Relaxed structures from a DFT study of the reaction O-SiMe3* + ZnEt2 → O-ZnEt* + SiMe3Et (inhibitor's displacement; following O-H* + SiMe3(NMe2) → O-SiMe3* + HNMe2; the grafted Si is bonded to one O of the surface) on α-cristobalite SiO2(101) with 4.9 single silanols per nm²

They can include metastable forms and reference structures, such as a clean host or a free molecule. Learned potentials proposed many of the starting structures, and made any amorphous part.

A slab (C7H34O64Si33Zn), relaxed in r2SCAN+rVV10 with the first 40 atoms held:
139
Lattice="12.8567 0 0 -2.0524 12.6918 0 0 0 27.5" pbc="T T F"
H 7.08 2.814 6
H 3.353 5.987 6
H -0.375 9.16 6
H 8.755 12.333 6
H 1.73 0.184 6.474
H 10.859 3.357 6.474
H 7.132 6.53 6.474
H 3.405 9.703 6.474
O 5.86 1.102 7.332
O 2.133 4.275 7.332
O 11.262 7.448 7.332
O 7.535 10.621 7.332
Si 6.589 2.542 7.355
Si 2.862 5.715 7.355
Si -0.866 8.888 7.355
Si 8.264 12.061 7.355
Si 2.254 0.294 7.843
O 9.266 0.518 7.774
Si 11.383 3.467 7.843
O 5.539 3.691 7.774
Si 7.656 6.64 7.843
O 1.812 6.864 7.774
Si 3.929 9.813 7.843
O 10.942 10.037 7.774
O 0 2.816 7.898
O 9.129 5.989 7.898
O 5.402 9.162 7.898
O 1.675 12.335 7.898
Si 5.232 0.017 8.345
O 2.383 1.84 8.29
Si 1.505 3.19 8.345
O 11.512 5.013 8.29
Si 10.634 6.363 8.345
O 7.785 8.186 8.29
Si 6.907 9.536 8.345
O 4.058 11.358 8.29
O 7.806 2.577 8.414
O 4.078 5.75 8.414
O 0.351 8.923 8.414
O 9.48 12.096 8.414
Si 9.108 1.721 8.852
O 10.409 2.677 8.864
Si 5.379 4.894 8.853
O 6.681 5.849 8.863
Si 1.649 8.065 8.853
O 2.952 9.02 8.864
Si 10.775 11.237 8.851
O -0.774 12.188 8.866
O 5.229 0.621 9.845
O 1.526 3.825 9.826
O 10.671 7.013 9.818
O 6.943 10.18 9.82
O 10.526 10.666 10.34
O 8.936 1.159 10.357
O 5.201 4.335 10.359
O 1.457 7.488 10.35
O 0.121 2.12 11.248
O 9.218 5.337 11.213
O 5.458 8.527 11.216
Si 4.593 0.4 11.314
Si 0.869 3.557 11.27
Si 9.999 6.756 11.254
Si 6.27 9.928 11.257
O 1.726 11.694 11.338
O -0.173 4.744 11.611
O 8.971 7.95 11.59
O 5.267 11.15 11.586
O 3.617 1.639 11.662
Si 9.422 1.379 11.888
Si 5.686 4.56 11.889
Si 1.929 7.684 11.887
Si 11.042 10.825 11.865
O -0.351 10.171 12.002
O 10.886 0.757 12.144
O 7.155 3.942 12.137
O 3.41 7.086 12.12
O 9.539 2.942 12.272
O 5.805 6.127 12.264
O 2.025 9.241 12.298
O -1.669 12.38 12.284
O 5.776 0.396 12.418
Si 12.444 1.089 12.39
O 2.03 3.603 12.393
Si 8.703 4.318 12.369
O 11.158 6.763 12.383
Si 4.948 7.492 12.361
O 7.42 9.918 12.39
Si 1.157 10.606 12.398
Si -0.39 5.884 12.743
Si 5.071 12.262 12.745
O 8.353 0.618 12.832
Si 3.372 2.787 12.78
O 4.636 3.792 12.847
O 0.895 6.864 12.826
Si 8.735 9.054 12.757
O 10.011 10.045 12.841
O -0.174 1.776 13.849
O 8.927 5.029 13.821
O 5.142 8.206 13.817
O 1.259 11.227 13.873
H 0.726 1.721 14.199
O 3.022 2.152 14.233
H 9.828 4.979 14.172
O -0.75 5.184 14.17
H 8.697 7.379 14.241
H 6.04 8.189 14.175
O 8.398 8.293 14.156
H 4.881 10.575 14.217
O 4.966 11.536 14.198
H 8.133 11.775 14.323
H -0.351 4.329 14.359
H 3.719 1.695 14.714
H 6.401 2.115 14.755
H 0.184 8.439 14.834
H -1.17 9.574 14.897
H 5.482 0.701 15.254
C -0.23 9.292 15.379
Si 0.983 10.703 15.434
C 7.997 11.621 15.399
H 7.708 10.568 15.508
C 6.014 1.583 15.63
H 3.05 9.347 15.553
H 10.122 11.225 15.748
Zn 8.522 0.011 15.902
H -0.571 12.577 15.868
H 11.708 0.211 16.007
H 5.286 2.25 16.109
C 9.32 11.87 16.127
C 2.605 10.146 16.153
H 3.318 10.973 16.204
H -0.467 8.951 16.39
C 0.3 12.155 16.374
H 3.098 0.252 16.498
C 7.13 1.175 16.599
H 7.605 2.076 17.001
H 2.466 9.759 17.165
H 9.239 11.681 17.2
H -0.02 11.851 17.373
H 6.689 0.672 17.469

A slab (C7H34O64Si33Zn), relaxed in r2SCAN+rVV10 with the first 40 atoms held:
139
Lattice="12.8567 0 0 -2.0524 12.6918 0 0 0 27.5" pbc="T T F"
H 7.08 2.814 6
H 3.353 5.987 6
H -0.375 9.16 6
H 8.755 12.333 6
H 1.73 0.184 6.474
H 10.859 3.357 6.474
H 7.132 6.53 6.474
H 3.405 9.703 6.474
O 5.86 1.102 7.332
O 2.133 4.275 7.332
O 11.262 7.448 7.332
O 7.535 10.621 7.332
Si 6.589 2.542 7.355
Si 2.862 5.715 7.355
Si -0.866 8.888 7.355
Si 8.264 12.061 7.355
Si 2.254 0.294 7.843
O 9.266 0.518 7.774
Si 11.383 3.467 7.843
O 5.539 3.691 7.774
Si 7.656 6.64 7.843
O 1.812 6.864 7.774
Si 3.929 9.813 7.843
O 10.942 10.037 7.774
O 0 2.816 7.898
O 9.129 5.989 7.898
O 5.402 9.162 7.898
O 1.675 12.335 7.898
Si 5.232 0.017 8.345
O 2.383 1.84 8.29
Si 1.505 3.19 8.345
O 11.512 5.013 8.29
Si 10.634 6.363 8.345
O 7.785 8.186 8.29
Si 6.907 9.536 8.345
O 4.058 11.358 8.29
O 7.806 2.577 8.414
O 4.078 5.75 8.414
O 0.351 8.923 8.414
O 9.48 12.096 8.414
Si 9.107 1.72 8.853
O 10.409 2.676 8.864
Si 5.379 4.894 8.852
O 6.681 5.848 8.863
Si 1.65 8.065 8.853
O 2.952 9.021 8.864
Si 10.774 11.237 8.85
O -0.775 12.188 8.866
O 5.234 0.636 9.838
O 1.53 3.817 9.832
O 10.67 7.011 9.819
O 6.937 10.182 9.821
O 1.466 7.48 10.349
O 10.524 10.659 10.336
O 8.931 1.155 10.357
O 5.195 4.334 10.357
O 9.246 5.31 11.213
O 5.473 8.51 11.215
Si 4.594 0.402 11.302
O 0.12 2.119 11.258
Si 0.877 3.552 11.279
Si 10.005 6.74 11.257
Si 6.271 9.918 11.259
O 1.726 11.697 11.295
O -0.154 4.748 11.622
O 8.962 7.92 11.601
O 5.257 11.122 11.611
O 3.615 1.634 11.665
Si 9.421 1.355 11.888
Si 5.692 4.553 11.884
Si 1.94 7.691 11.884
Si 11.047 10.814 11.858
O -0.343 10.161 11.987
O 10.889 0.737 12.129
O 7.162 3.934 12.112
O 3.417 7.089 12.131
O 9.534 2.915 12.291
O 5.812 6.118 12.268
O 2.042 9.253 12.268
O -1.663 12.37 12.274
O 5.776 0.395 12.404
Si 12.443 1.074 12.385
O 2.033 3.586 12.41
Si 8.708 4.298 12.366
O 11.165 6.761 12.384
Si 4.959 7.484 12.367
O 7.43 9.916 12.385
Si 1.166 10.611 12.362
Si -0.376 5.894 12.748
O 8.366 0.574 12.831
Si 3.384 2.78 12.787
O 4.644 3.789 12.845
O 0.899 6.885 12.83
Si 8.74 9.041 12.752
O 10.022 10.025 12.832
Si 5.056 12.247 12.757
O 8.921 5.017 13.817
O 5.173 8.199 13.82
O 1.27 11.255 13.824
O -0.185 1.743 13.855
H 0.714 1.69 14.207
O 3.061 2.146 14.249
H 9.818 4.963 14.176
O -0.733 5.203 14.18
H 6.072 8.158 14.175
O 8.394 8.308 14.164
O 4.883 11.553 14.217
H 8.692 7.396 14.268
H 4.992 10.596 14.274
H -0.314 4.362 14.386
H 7.848 11.489 14.505
H 5.927 1.562 14.686
H 3.781 1.723 14.728
H 7.17 2.771 14.745
H 1.344 8.382 15.132
H 10.953 0.002 15.22
H -1.252 9.999 15.174
C 6.645 2.038 15.367
H 2.908 9.156 15.382
Si 1.072 10.828 15.42
C 8.294 11.813 15.449
H -1.233 11.726 15.518
C 1.861 9.165 15.694
C -0.755 10.774 15.764
H 8.98 11.022 15.77
Zn 7.931 0.68 15.901
H 2.909 12.36 16.014
H 5.208 3.52 16.116
H 3.388 0.388 16.425
C 1.914 12.152 16.419
C 5.907 2.766 16.496
C 7.227 12.122 16.507
H 1.825 8.888 16.75
H -0.959 10.567 16.818
H 6.707 11.198 16.79
H 5.333 2.077 17.122
H 6.603 3.286 17.158
H 7.704 12.484 17.424
H 2.036 11.847 17.461

A slab (C7H34O64Si33Zn), relaxed in r2SCAN+rVV10 with the first 40 atoms held:
139
Lattice="12.8567 0 0 -2.0524 12.6918 0 0 0 27.5" pbc="T T F"
H 7.08 2.814 6
H 3.353 5.987 6
H -0.375 9.16 6
H 8.755 12.333 6
H 1.73 0.184 6.474
H 10.859 3.357 6.474
H 7.132 6.53 6.474
H 3.405 9.703 6.474
O 5.86 1.102 7.332
O 2.133 4.275 7.332
O 11.262 7.448 7.332
O 7.535 10.621 7.332
Si 6.589 2.542 7.355
Si 2.862 5.715 7.355
Si -0.866 8.888 7.355
Si 8.264 12.061 7.355
Si 2.254 0.294 7.843
O 9.266 0.518 7.774
Si 11.383 3.467 7.843
O 5.539 3.691 7.774
Si 7.656 6.64 7.843
O 1.812 6.864 7.774
Si 3.929 9.813 7.843
O 10.942 10.037 7.774
O 0 2.816 7.898
O 9.129 5.989 7.898
O 5.402 9.162 7.898
O 1.675 12.335 7.898
Si 5.232 0.017 8.345
O 2.383 1.84 8.29
Si 1.505 3.19 8.345
O 11.512 5.013 8.29
Si 10.634 6.363 8.345
O 7.785 8.186 8.29
Si 6.907 9.536 8.345
O 4.058 11.358 8.29
O 7.806 2.577 8.414
O 4.078 5.75 8.414
O 0.351 8.923 8.414
O 9.48 12.096 8.414
Si 5.379 4.894 8.849
Si 10.775 11.239 8.844
Si 9.106 1.718 8.853
O 10.407 2.675 8.864
O 6.681 5.848 8.864
Si 1.65 8.065 8.852
O 2.953 9.02 8.865
O -0.773 12.188 8.866
O 5.239 0.618 9.848
O 1.547 3.819 9.83
O 10.629 7.004 9.831
O 6.975 10.187 9.812
O 8.927 1.131 10.349
O 5.19 4.329 10.348
O 1.46 7.486 10.349
O 10.529 10.664 10.33
O 0.129 2.118 11.232
O 5.541 8.486 11.195
Si 6.315 9.906 11.245
Si 4.635 0.384 11.329
Si 0.9 3.541 11.278
O 9.293 5.304 11.306
Si 10.036 6.739 11.309
O 1.79 11.667 11.356
O -0.132 4.73 11.633
O 5.273 11.095 11.567
O 3.648 1.604 11.701
O 8.998 7.91 11.721
Si 11.097 10.838 11.83
Si 9.446 1.317 11.873
Si 5.72 4.527 11.866
Si 1.977 7.664 11.873
O -0.308 10.153 11.936
O 10.919 0.691 12.076
O 7.18 3.876 12.051
O 3.467 7.07 12.053
O -1.592 12.392 12.246
O 9.556 2.872 12.274
O 5.859 6.09 12.26
Si 5.004 7.454 12.327
O 2.069 9.217 12.302
O 5.834 0.385 12.419
Si 12.462 1.067 12.353
O 2.052 3.547 12.412
Si 8.714 4.247 12.396
O 11.247 6.782 12.379
O 7.471 9.932 12.372
Si 1.19 10.573 12.388
Si 5.101 12.203 12.732
O 8.416 0.515 12.834
Si 3.412 2.766 12.807
O 4.666 3.784 12.834
Si -0.327 5.877 12.762
O 0.979 6.83 12.834
Si 8.798 9.101 12.795
O 10.071 10.097 12.838
O -0.214 1.735 13.829
O 5.182 8.181 13.785
O 8.803 4.858 13.89
O 1.225 11.173 13.875
H 4.973 10.456 14.137
H 0.648 1.622 14.248
H 9.671 5.092 14.236
O -0.676 5.199 14.198
H 6.025 8.016 14.225
O 4.946 11.423 14.159
O 3.127 2.164 14.286
O 8.545 8.446 14.261
H -0.353 4.306 14.354
H 7.073 2.558 14.509
H -0.98 9.088 14.61
H 7.851 11.427 14.592
H 3.877 1.808 14.782
H 0.545 8.276 14.97
H 8.681 9.028 15.014
H 5.408 0.759 15.134
H 5.724 3.33 15.323
C -0.132 9.067 15.3
H -1.32 12.087 15.324
Si 0.727 10.718 15.397
H 10.601 0.03 15.537
C 6.536 2.607 15.459
C 8.168 11.699 15.603
C 6.051 1.22 15.9
H 9.034 11.072 15.865
H 2.067 0.315 16.035
C -0.458 12.023 15.994
H 2.935 9.852 16.057
H 7.226 3.04 16.186
Zn 5.461 12.642 16.168
H -0.513 8.779 16.284
C 2.249 10.602 16.46
H 2.778 11.557 16.497
C 7.023 11.573 16.617
H 6.693 10.527 16.681
H 5.449 1.298 16.814
H -0.839 11.792 16.992
H 1.999 10.312 17.483
H 7.387 11.828 17.617

A slab (C7H34O64Si33Zn), relaxed in r2SCAN+rVV10 with the first 40 atoms held:
139
Lattice="12.8567 0 0 -2.0524 12.6918 0 0 0 27.5" pbc="T T F"
H 7.08 2.814 6
H 3.353 5.987 6
H -0.375 9.16 6
H 8.755 12.333 6
H 1.73 0.184 6.474
H 10.859 3.357 6.474
H 7.132 6.53 6.474
H 3.405 9.703 6.474
O 5.86 1.102 7.332
O 2.133 4.275 7.332
O 11.262 7.448 7.332
O 7.535 10.621 7.332
Si 6.589 2.542 7.355
Si 2.862 5.715 7.355
Si -0.866 8.888 7.355
Si 8.264 12.061 7.355
Si 2.254 0.294 7.843
O 9.266 0.518 7.774
Si 11.383 3.467 7.843
O 5.539 3.691 7.774
Si 7.656 6.64 7.843
O 1.812 6.864 7.774
Si 3.929 9.813 7.843
O 10.942 10.037 7.774
O 0 2.816 7.898
O 9.129 5.989 7.898
O 5.402 9.162 7.898
O 1.675 12.335 7.898
Si 5.232 0.017 8.345
O 2.383 1.84 8.29
Si 1.505 3.19 8.345
O 11.512 5.013 8.29
Si 10.634 6.363 8.345
O 7.785 8.186 8.29
Si 6.907 9.536 8.345
O 4.058 11.358 8.29
O 7.806 2.577 8.414
O 4.078 5.75 8.414
O 0.351 8.923 8.414
O 9.48 12.096 8.414
Si 10.774 11.237 8.848
Si 9.108 1.719 8.854
O 10.408 2.676 8.863
Si 5.38 4.896 8.851
O 6.681 5.85 8.863
Si 1.65 8.066 8.853
O 2.953 9.02 8.864
O -0.774 12.187 8.867
O 5.226 0.614 9.85
O 1.529 3.814 9.833
O 10.664 7.013 9.819
O 6.96 10.183 9.815
O 10.514 10.661 10.332
O 8.932 1.154 10.359
O 5.203 4.34 10.356
O 1.459 7.495 10.353
O 9.238 5.32 11.221
O 5.466 8.526 11.198
Si 6.273 9.929 11.242
Si 4.597 0.397 11.323
O 0.114 2.114 11.255
Si 0.872 3.546 11.278
Si 10.002 6.747 11.26
O 1.726 11.693 11.352
O -0.163 4.74 11.617
O 8.965 7.931 11.61
O 5.262 11.148 11.55
O 3.626 1.638 11.676
Si 9.418 1.358 11.892
Si 5.69 4.57 11.883
Si 1.933 7.69 11.89
Si 11.04 10.817 11.852
O -0.355 10.154 11.973
O 10.885 0.737 12.138
O 7.157 3.949 12.131
O 3.417 7.098 12.117
O 9.527 2.919 12.286
O 5.813 6.137 12.262
O 2.022 9.245 12.311
O -1.663 12.37 12.273
O 5.783 0.39 12.427
Si 12.441 1.073 12.389
O 2.025 3.578 12.411
Si 8.708 4.305 12.375
O 11.169 6.765 12.38
Si 4.956 7.5 12.352
O 7.417 9.925 12.383
Si 1.141 10.603 12.399
Si -0.382 5.883 12.745
Si 5.07 12.235 12.732
O 8.359 0.58 12.836
Si 3.384 2.788 12.795
O 4.63 3.815 12.834
O 0.906 6.859 12.827
Si 8.73 9.056 12.755
O 10.008 10.043 12.833
O 8.934 5.014 13.827
O 5.157 8.233 13.8
O -0.184 1.743 13.856
O 1.194 11.222 13.877
H 4.93 10.484 14.145
H 0.71 1.68 14.218
H 9.836 4.966 14.173
O -0.749 5.193 14.174
H 6.053 8.194 14.166
O 8.373 8.338 14.171
O 4.942 11.452 14.154
O 3.082 2.168 14.263
H 8.713 7.447 14.315
H -0.329 4.353 14.385
H 7.816 11.566 14.537
H 6.886 2.657 14.551
H 3.809 1.757 14.749
H 0.14 8.427 14.783
H -1.252 9.514 14.881
H 5.352 0.74 15.145
C -0.299 9.254 15.348
H 10.588 0.207 15.417
H 5.513 3.328 15.415
Si 0.851 10.717 15.428
C 6.366 2.648 15.512
C 8.176 11.872 15.522
H 2.961 9.453 15.676
H 9.046 11.246 15.755
H -0.893 12.427 15.787
C 5.969 1.221 15.919
Zn 7.513 0.045 16.169
H 7.044 3.095 16.243
C 2.463 10.254 16.231
H 3.137 11.114 16.26
C 0.029 12.138 16.299
H 2.731 0.322 16.356
H -0.513 8.884 16.355
C 7.079 11.755 16.59
H 6.798 10.702 16.713
H 5.37 1.239 16.837
H 2.314 9.907 17.256
H -0.239 11.859 17.321
H 7.47 12.072 17.562

A slab (C3H24O64Si33), relaxed in r2SCAN+rVV10 with the first 40 atoms held:
124
Lattice="12.8567 0 0 -2.0524 12.6918 0 0 0 27.5" pbc="T T F"
H 7.08 2.814 6
H 3.353 5.987 6
H -0.375 9.16 6
H 8.755 12.333 6
H 1.73 0.184 6.474
H 10.859 3.357 6.474
H 7.132 6.53 6.474
H 3.405 9.703 6.474
O 5.86 1.102 7.332
O 2.133 4.275 7.332
O 11.262 7.448 7.332
O 7.535 10.621 7.332
Si 6.589 2.542 7.355
Si 2.862 5.715 7.355
Si -0.866 8.888 7.355
Si 8.264 12.061 7.355
Si 2.254 0.294 7.843
O 9.266 0.518 7.774
Si 11.383 3.467 7.843
O 5.539 3.691 7.774
Si 7.656 6.64 7.843
O 1.812 6.864 7.774
Si 3.929 9.813 7.843
O 10.942 10.037 7.774
O 0 2.816 7.898
O 9.129 5.989 7.898
O 5.402 9.162 7.898
O 1.675 12.335 7.898
Si 5.232 0.017 8.345
O 2.383 1.84 8.29
Si 1.505 3.19 8.345
O 11.512 5.013 8.29
Si 10.634 6.363 8.345
O 7.785 8.186 8.29
Si 6.907 9.536 8.345
O 4.058 11.358 8.29
O 7.806 2.577 8.414
O 4.078 5.75 8.414
O 0.351 8.923 8.414
O 9.48 12.096 8.414
Si 10.774 11.237 8.848
Si 9.107 1.719 8.853
O 10.408 2.675 8.863
Si 5.379 4.894 8.853
O 6.681 5.849 8.863
Si 1.65 8.066 8.853
O 2.953 9.02 8.865
O -0.773 12.186 8.867
O 5.25 0.615 9.846
O 1.536 3.825 9.827
O 10.675 7.011 9.819
O 6.927 10.18 9.823
O 10.517 10.665 10.335
O 8.927 1.152 10.353
O 5.2 4.327 10.355
O 1.453 7.492 10.351
O 0.147 2.102 11.235
O 9.237 5.319 11.21
O 5.489 8.515 11.243
Si 4.627 0.384 11.316
Si 0.885 3.543 11.272
Si 10.012 6.739 11.257
Si 6.278 9.93 11.274
O 1.774 11.669 11.343
O 3.624 1.609 11.643
O -0.166 4.719 11.62
O 8.981 7.929 11.604
O 5.266 11.133 11.636
Si 9.428 1.359 11.881
Si 5.694 4.541 11.884
Si 1.937 7.67 11.886
Si 11.055 10.817 11.851
O -0.335 10.162 11.957
O 10.9 0.736 12.099
O 7.166 3.925 12.118
O 3.42 7.072 12.096
O 9.552 2.923 12.265
O 5.809 6.105 12.269
O 2.029 9.222 12.322
O -1.652 12.369 12.284
O 5.797 0.408 12.431
Si 12.45 1.075 12.368
O 2.048 3.585 12.396
Si 8.713 4.297 12.36
O 11.175 6.748 12.383
Si 4.955 7.472 12.369
O 7.453 9.929 12.386
Si 1.166 10.59 12.387
Si -0.377 5.864 12.748
O 8.383 0.594 12.838
Si 3.386 2.754 12.763
O 4.647 3.761 12.839
O 0.912 6.836 12.823
Si 8.755 9.049 12.753
O 10.041 10.032 12.84
Si 5.085 12.258 12.795
O -0.196 1.765 13.831
O 8.93 5.006 13.815
O 5.117 8.161 13.838
O 1.216 11.225 13.863
H 0.686 1.673 14.215
O 3.06 2.077 14.209
H 9.828 4.954 14.168
O -0.734 5.167 14.177
H 6.015 8.195 14.191
O 8.418 8.324 14.17
H -0.368 4.291 14.342
H 8.715 7.413 14.279
H 4.72 10.641 14.289
O 4.95 11.574 14.254
H 3.636 1.359 14.487
H -0.885 9.048 14.627
H 0.678 8.322 15.021
C -0.045 9.083 15.325
H -1.389 12.048 15.282
Si 0.725 10.775 15.394
H 1.943 0.351 15.994
C -0.526 12.034 15.954
H 2.926 9.981 16.172
H -0.424 8.801 16.311
H 2.789 11.723 16.392
C 2.242 10.781 16.467
H -0.895 11.793 16.954
H 1.986 10.623 17.517

A slab (C2H20O64Si32Zn), relaxed in r2SCAN+rVV10 with the first 40 atoms held:
119
Lattice="12.8567 0 0 -2.0524 12.6918 0 0 0 27.5" pbc="T T F"
H 7.08 2.814 6
H 3.353 5.987 6
H -0.375 9.16 6
H 8.755 12.333 6
H 1.73 0.184 6.474
H 10.859 3.357 6.474
H 7.132 6.53 6.474
H 3.405 9.703 6.474
O 5.86 1.102 7.332
O 2.133 4.275 7.332
O 11.262 7.448 7.332
O 7.535 10.621 7.332
Si 6.589 2.542 7.355
Si 2.862 5.715 7.355
Si -0.866 8.888 7.355
Si 8.264 12.061 7.355
Si 2.254 0.294 7.843
O 9.266 0.518 7.774
Si 11.383 3.467 7.843
O 5.539 3.691 7.774
Si 7.656 6.64 7.843
O 1.812 6.864 7.774
Si 3.929 9.813 7.843
O 10.942 10.037 7.774
O 0 2.816 7.898
O 9.129 5.989 7.898
O 5.402 9.162 7.898
O 1.675 12.335 7.898
Si 5.232 0.017 8.345
O 2.383 1.84 8.29
Si 1.505 3.19 8.345
O 11.512 5.013 8.29
Si 10.634 6.363 8.345
O 7.785 8.186 8.29
Si 6.907 9.536 8.345
O 4.058 11.358 8.29
O 7.806 2.577 8.414
O 4.078 5.75 8.414
O 0.351 8.923 8.414
O 9.48 12.096 8.414
Si 9.106 1.72 8.851
O 10.407 2.676 8.864
Si 5.377 4.89 8.855
O 6.679 5.847 8.864
Si 1.651 8.067 8.857
O 2.956 9.019 8.863
Si 10.778 11.238 8.852
O -0.776 12.193 8.864
O 5.274 0.66 9.819
O 1.524 3.824 9.829
O 10.652 7.002 9.825
O 6.916 10.172 9.829
O 5.182 4.308 10.35
O 10.561 10.666 10.346
O 8.919 1.148 10.352
O 1.462 7.524 10.369
Si 4.565 0.4 11.239
O 0.05 2.175 11.247
O 9.174 5.35 11.235
O 1.727 11.68 11.181
Si 0.854 3.583 11.273
Si 9.971 6.761 11.262
O 5.467 8.513 11.261
Si 6.248 9.932 11.273
O 3.55 1.617 11.542
O -0.148 4.805 11.607
O 8.958 7.975 11.593
O 5.233 11.143 11.614
Si 9.387 1.368 11.886
Si 5.638 4.509 11.892
Si 1.914 7.74 11.912
Si 11.055 10.87 11.876
O 7.118 3.919 12.145
O -0.331 10.256 12.084
O 10.851 0.754 12.155
O 3.384 7.126 12.173
O 9.5 2.934 12.26
O 5.74 6.076 12.264
O 2.027 9.297 12.325
O -1.685 12.436 12.256
O 5.716 0.428 12.381
Si 12.402 1.125 12.383
O 2.008 3.577 12.408
Si 8.662 4.309 12.375
O 11.125 6.772 12.395
Si 4.94 7.47 12.394
O 7.412 9.963 12.399
Si 1.199 10.703 12.382
Si 3.33 2.696 12.732
Si 8.734 9.094 12.744
Si 4.998 12.292 12.73
O 8.323 0.587 12.827
O 4.593 3.705 12.831
Si -0.398 5.926 12.751
O 0.857 6.94 12.845
O 10.007 10.086 12.834
O -0.219 1.797 13.85
O 8.892 4.996 13.837
O 1.461 11.446 13.776
O 5.188 8.132 13.861
H 3.27 0.956 14.128
O 3.021 1.893 14.114
H 0.686 1.744 14.186
H 9.795 4.948 14.178
O -0.745 5.206 14.17
H 6.101 8.108 14.18
O 8.382 8.369 14.16
O 4.676 11.594 14.184
H -0.346 4.347 14.344
H 8.76 7.497 14.32
H 5.309 10.944 14.505
Zn 2.584 10.635 14.975
H 3.02 7.605 15.354
H 1.579 8.051 16.261
C 2.671 8.08 16.272
C 3.207 9.511 16.397
H 4.3 9.508 16.393
H 3.004 7.455 17.107
H 2.903 9.953 17.35

A slab (C2H20O64Si32Zn), relaxed in r2SCAN+rVV10 with the first 40 atoms held:
119
Lattice="12.8567 0 0 -2.0524 12.6918 0 0 0 27.5" pbc="T T F"
H 7.08 2.814 6
H 3.353 5.987 6
H -0.375 9.16 6
H 8.755 12.333 6
H 1.73 0.184 6.474
H 10.859 3.357 6.474
H 7.132 6.53 6.474
H 3.405 9.703 6.474
O 5.86 1.102 7.332
O 2.133 4.275 7.332
O 11.262 7.448 7.332
O 7.535 10.621 7.332
Si 6.589 2.542 7.355
Si 2.862 5.715 7.355
Si -0.866 8.888 7.355
Si 8.264 12.061 7.355
Si 2.254 0.294 7.843
O 9.266 0.518 7.774
Si 11.383 3.467 7.843
O 5.539 3.691 7.774
Si 7.656 6.64 7.843
O 1.812 6.864 7.774
Si 3.929 9.813 7.843
O 10.942 10.037 7.774
O 0 2.816 7.898
O 9.129 5.989 7.898
O 5.402 9.162 7.898
O 1.675 12.335 7.898
Si 5.232 0.017 8.345
O 2.383 1.84 8.29
Si 1.505 3.19 8.345
O 11.512 5.013 8.29
Si 10.634 6.363 8.345
O 7.785 8.186 8.29
Si 6.907 9.536 8.345
O 4.058 11.358 8.29
O 7.806 2.577 8.414
O 4.078 5.75 8.414
O 0.351 8.923 8.414
O 9.48 12.096 8.414
Si 9.106 1.721 8.849
O 10.407 2.676 8.864
Si 5.377 4.89 8.854
O 6.678 5.848 8.864
Si 1.65 8.067 8.856
O 2.955 9.018 8.864
Si 10.78 11.238 8.854
O -0.776 12.195 8.863
O 5.265 0.66 9.818
O 1.53 3.831 9.825
O 10.652 7.007 9.823
O 6.903 10.169 9.833
O 5.189 4.304 10.348
O 8.926 1.147 10.35
O 1.448 7.511 10.359
O 10.584 10.668 10.353
Si 4.563 0.409 11.243
O 0.061 2.18 11.238
O 9.157 5.374 11.233
O 1.733 11.686 11.213
Si 0.856 3.592 11.266
Si 9.967 6.777 11.259
O 5.455 8.535 11.296
Si 6.245 9.947 11.287
O 3.547 1.627 11.544
O -0.155 4.807 11.595
O 8.966 7.999 11.59
O 5.242 11.169 11.633
Si 9.404 1.388 11.878
Si 5.644 4.515 11.889
Si 1.912 7.723 11.899
Si 11.074 10.878 11.885
O 3.377 7.093 12.138
O -0.316 10.267 12.121
O 10.864 0.769 12.156
O 9.517 2.957 12.233
O 7.122 3.92 12.152
O 5.749 6.084 12.249
O 2.04 9.28 12.301
O -1.672 12.448 12.256
O 5.724 0.458 12.374
Si 12.416 1.136 12.379
O 2.008 3.594 12.404
Si 8.665 4.322 12.371
O 11.122 6.776 12.392
Si 4.922 7.462 12.397
O 7.418 9.981 12.403
Si 1.226 10.687 12.407
Si 3.329 2.712 12.729
Si -0.404 5.924 12.743
Si 8.741 9.113 12.747
Si 5.01 12.334 12.731
O 8.339 0.623 12.83
O 4.595 3.716 12.83
O 0.854 6.934 12.841
O 10.013 10.105 12.838
O -0.202 1.817 13.842
O 8.905 4.996 13.836
O 1.517 11.4 13.809
O 5.118 8.084 13.887
O 3.01 1.918 14.115
H 3.285 0.989 14.15
H 0.706 1.771 14.172
H 9.815 4.961 14.162
O -0.755 5.192 14.156
H 6.027 8.112 14.21
O 8.393 8.386 14.162
O 4.685 11.686 14.205
H -0.375 4.321 14.312
H 8.77 7.514 14.322
H 5.394 11.251 14.689
Zn 2.697 10.725 15.036
H 5.521 9.686 16.025
H 3.22 8.783 16.465
C 3.419 9.851 16.586
C 4.909 10.08 16.841
H 5.148 11.139 16.97
H 2.836 10.172 17.455
H 5.246 9.568 17.747
